Relaxed structures: P63/mmc Mg(0001) on Pm-3m ScRh3(100)

9 cells of Mg(0001) on 5 of ScRh3(100), with [1-100] along [011]; the film is strained by +1.1% and −2.7% in the plane and +0.5% along its normal. The learned potential PET-MAD placed the film on the substrate, for up to three pairs of terminations. DFT then relaxed up to 6 Å on each side of the interface, with the rest of the substrate held and the rest of the film rigid, and the same atoms of each slab alone.

The interface (Mg45Rh45Sc15), relaxed in r2SCAN+rVV10:
105
Lattice="3.8909 3.8909 0 -11.6726 7.7817 0 0 0 35.84" pbc="T T F"
Sc -3.888 3.891 6.936
Sc 0.003 3.891 6.936
Sc -11.67 7.782 6.936
Sc -7.779 7.782 6.936
Sc -3.888 7.782 6.936
Rh -1.944 1.946 6.962
Rh 1.947 1.946 6.962
Rh -5.835 5.836 6.962
Rh -1.944 5.836 6.962
Rh -5.835 9.727 6.962
Rh 0 1.946 8.846
Rh -5.836 3.891 8.846
Rh -1.945 3.89 8.846
Rh 1.946 3.891 8.846
Rh -7.782 5.837 8.846
Rh -3.891 5.837 8.846
Rh 0 5.837 8.846
Rh -9.727 7.781 8.846
Rh -5.836 7.781 8.846
Rh -7.782 9.728 8.846
Sc -0.002 0.003 10.791
Rh -1.946 1.947 10.773
Rh 1.944 1.947 10.773
Sc -3.892 3.894 10.791
Sc -0.002 3.894 10.791
Rh -5.837 5.838 10.773
Rh -1.946 5.838 10.773
Sc -7.783 7.784 10.791
Sc -3.893 7.784 10.791
Rh -5.837 9.729 10.773
Rh 0.006 1.939 12.731
Rh -5.848 3.898 12.705
Rh -1.934 3.887 12.708
Rh 1.951 3.885 12.727
Rh -7.789 5.846 12.73
Rh 0.006 5.826 12.709
Rh -3.898 5.852 12.711
Rh -9.73 7.782 12.743
Rh -5.846 7.791 12.728
Rh -7.784 9.727 12.746
Sc -3.89 3.895 14.542
Sc 0.009 3.886 14.617
Rh -1.944 5.84 14.639
Sc -3.898 7.794 14.614
Sc -0.014 0.009 14.666
Rh -1.949 1.95 14.677
Rh -5.834 5.836 14.676
Sc -7.775 7.77 14.668
Rh -9.729 9.723 14.713
Rh -5.841 9.728 14.711
Rh -5.789 3.878 16.512
Rh -1.978 3.915 16.503
Rh -3.871 5.807 16.504
Rh -0.014 5.888 16.513
Rh -0.027 1.978 16.601
Rh 1.899 3.909 16.598
Rh -7.766 5.789 16.602
Rh -9.73 7.781 16.592
Rh -5.808 7.759 16.596
Rh -7.784 9.726 16.593
Mg -3.848 3.935 18.378
Mg -7.912 7.905 18.399
Mg -7.658 11.544 18.4
Mg -1.878 1.878 18.463
Mg 1.694 2.191 18.526
Mg -0.468 4.355 18.492
Mg -5.903 5.908 18.463
Mg -3.418 7.309 18.497
Mg -5.591 9.471 18.53
Mg -1.178 6.598 21.004
Mg 0.121 1.484 21.11
Mg -2.05 3.596 21.12
Mg 1.058 4.424 21.128
Mg -7.244 4.944 21.128
Mg -4.184 5.728 21.12
Mg -9.378 7.159 21.129
Mg -6.293 7.9 21.11
Mg -8.4 10.074 21.125
Mg -1.623 1.833 23.704
Mg 1.403 2.697 23.704
Mg -3.785 3.994 23.704
Mg -0.758 4.859 23.704
Mg -5.946 6.156 23.704
Mg -2.92 7.02 23.704
Mg -11.134 7.453 23.704
Mg -8.108 8.317 23.704
Mg -5.081 9.182 23.704
Mg 0.141 1.432 26.308
Mg -2.021 3.593 26.308
Mg 1.006 4.458 26.308
Mg -7.208 4.89 26.308
Mg -4.182 5.755 26.308
Mg -1.156 6.62 26.308
Mg -9.37 7.052 26.308
Mg -6.344 7.917 26.308
Mg -8.505 10.078 26.308
Mg -1.624 1.831 28.934
Mg 1.402 2.696 28.934
Mg -3.785 3.993 28.934
Mg -0.759 4.858 28.934
Mg -5.947 6.155 28.934
Mg -2.921 7.019 28.934
Mg -11.135 7.452 28.934
Mg -8.109 8.316 28.934
Mg -5.082 9.181 28.934

The strained slab of P63/mmc Mg(0001) alone (Mg45), relaxed in r2SCAN+rVV10:
45
Lattice="3.8909 3.8909 0 -11.6726 7.7817 0 0 0 24" pbc="T T F"
Mg -1.629 1.827 6.779
Mg 1.399 2.69 6.78
Mg -3.789 3.989 6.776
Mg -0.762 4.853 6.778
Mg -5.95 6.149 6.779
Mg -2.926 7.015 6.777
Mg -11.14 7.448 6.769
Mg -8.112 8.311 6.769
Mg -5.088 9.177 6.78
Mg 0.145 1.439 9.403
Mg -2.017 3.6 9.404
Mg 1.011 4.464 9.405
Mg -7.204 4.897 9.405
Mg -4.177 5.761 9.404
Mg -1.151 6.627 9.401
Mg -9.366 7.061 9.4
Mg -6.338 7.923 9.403
Mg -8.498 10.085 9.4
Mg -1.625 1.828 12.001
Mg 1.401 2.692 12.001
Mg -3.787 3.989 12.001
Mg -0.76 4.854 12.001
Mg -5.948 6.151 12.001
Mg -2.922 7.016 12.001
Mg -11.136 7.448 12.001
Mg -8.11 8.312 12.001
Mg -5.083 9.177 12.001
Mg 0.139 1.427 14.605
Mg -2.023 3.589 14.605
Mg 1.004 4.453 14.605
Mg -7.21 4.885 14.605
Mg -4.184 5.75 14.605
Mg -1.158 6.615 14.605
Mg -9.372 7.047 14.605
Mg -6.346 7.912 14.605
Mg -8.508 10.073 14.605
Mg -1.626 1.826 17.231
Mg 1.4 2.691 17.231
Mg -3.787 3.988 17.231
Mg -0.761 4.853 17.231
Mg -5.949 6.15 17.231
Mg -2.923 7.014 17.231
Mg -11.137 7.447 17.231
Mg -8.111 8.311 17.231
Mg -5.085 9.176 17.231

The interface (Mg45Rh45Sc15), relaxed in r2SCAN+rVV10:
105
Lattice="3.8909 3.8909 0 -11.6726 7.7817 0 0 0 35.84" pbc="T T F"
Rh 0.002 1.945 6.742
Rh -1.943 3.884 6.743
Rh 1.948 3.884 6.743
Rh -7.78 5.836 6.742
Rh -3.889 5.836 6.742
Rh 0.002 5.836 6.742
Rh -9.725 7.775 6.743
Rh -5.834 7.775 6.743
Rh -1.943 7.775 6.743
Rh -7.78 9.727 6.742
Sc 0.002 0.002 8.594
Rh -1.944 1.944 8.569
Rh 1.946 1.945 8.569
Sc -3.888 3.893 8.594
Sc 0.002 3.893 8.594
Rh -5.835 5.835 8.569
Rh -1.944 5.835 8.569
Sc -7.779 7.784 8.594
Sc -3.888 7.784 8.594
Rh -5.835 9.726 8.569
Rh 0.001 1.944 10.516
Rh -1.945 3.887 10.516
Rh 1.946 3.887 10.516
Rh -7.78 5.835 10.516
Rh -3.889 5.835 10.516
Rh 0.002 5.835 10.516
Rh -9.727 7.778 10.516
Rh -5.836 7.778 10.516
Rh -1.945 7.778 10.516
Rh -7.78 9.726 10.516
Sc -3.883 3.887 12.45
Rh -5.837 5.832 12.442
Rh -1.94 5.833 12.446
Sc -7.783 7.787 12.45
Sc -3.893 7.777 12.445
Rh -5.836 9.729 12.446
Rh -1.944 1.939 12.45
Rh 1.943 1.943 12.451
Sc 0 3.887 12.456
Sc 3.89 3.889 12.456
Rh 0.005 1.935 14.397
Rh -5.836 3.892 14.369
Rh -1.94 3.88 14.4
Rh 1.939 3.892 14.398
Rh -7.776 5.833 14.37
Rh -3.89 5.832 14.384
Rh -0.003 5.837 14.392
Rh -9.723 7.776 14.393
Rh -5.838 7.78 14.385
Rh -7.789 9.73 14.4
Sc -3.928 7.74 16.148
Sc -3.869 3.932 16.163
Sc -0.028 3.882 16.184
Sc -7.739 7.801 16.165
Sc -7.786 11.645 16.186
Rh -1.961 1.904 16.474
Rh 1.91 1.93 16.475
Rh -5.912 5.761 16.482
Rh -1.89 5.899 16.464
Rh -5.771 9.776 16.463
Mg 0.298 5.716 18.611
Mg -7.87 5.891 18.589
Mg -1.893 7.705 18.588
Mg -9.855 8.092 18.616
Mg -0.494 2.246 18.685
Mg 2.236 3.41 18.68
Mg -2.493 4.665 18.727
Mg -7.025 9.199 18.722
Mg -4.971 6.725 18.774
Mg -1.797 1.296 21.316
Mg 1.281 2.109 21.316
Mg -3.941 3.463 21.251
Mg -0.849 4.28 21.267
Mg -6.118 5.569 21.332
Mg -3.057 6.457 21.287
Mg -8.222 7.746 21.251
Mg -5.232 8.633 21.289
Mg -7.408 10.84 21.264
Mg -0.508 2.537 23.876
Mg 2.518 3.402 23.876
Mg -5.696 3.834 23.876
Mg -2.67 4.699 23.876
Mg 0.356 5.563 23.876
Mg -7.858 5.996 23.876
Mg -4.831 6.86 23.876
Mg -10.019 8.157 23.876
Mg -6.993 9.022 23.876
Mg -1.77 1.272 26.48
Mg 1.256 2.136 26.48
Mg -3.932 3.433 26.48
Mg -0.906 4.298 26.48
Mg -6.094 5.595 26.48
Mg -3.067 6.46 26.48
Mg -8.255 7.756 26.48
Mg -5.229 8.621 26.48
Mg -7.391 10.783 26.48
Mg -0.509 2.536 29.106
Mg 2.517 3.4 29.106
Mg -5.697 3.833 29.106
Mg -2.671 4.697 29.106
Mg 0.356 5.562 29.106
Mg -7.858 5.994 29.106
Mg -4.832 6.859 29.106
Mg -10.02 8.156 29.106
Mg -6.994 9.021 29.106
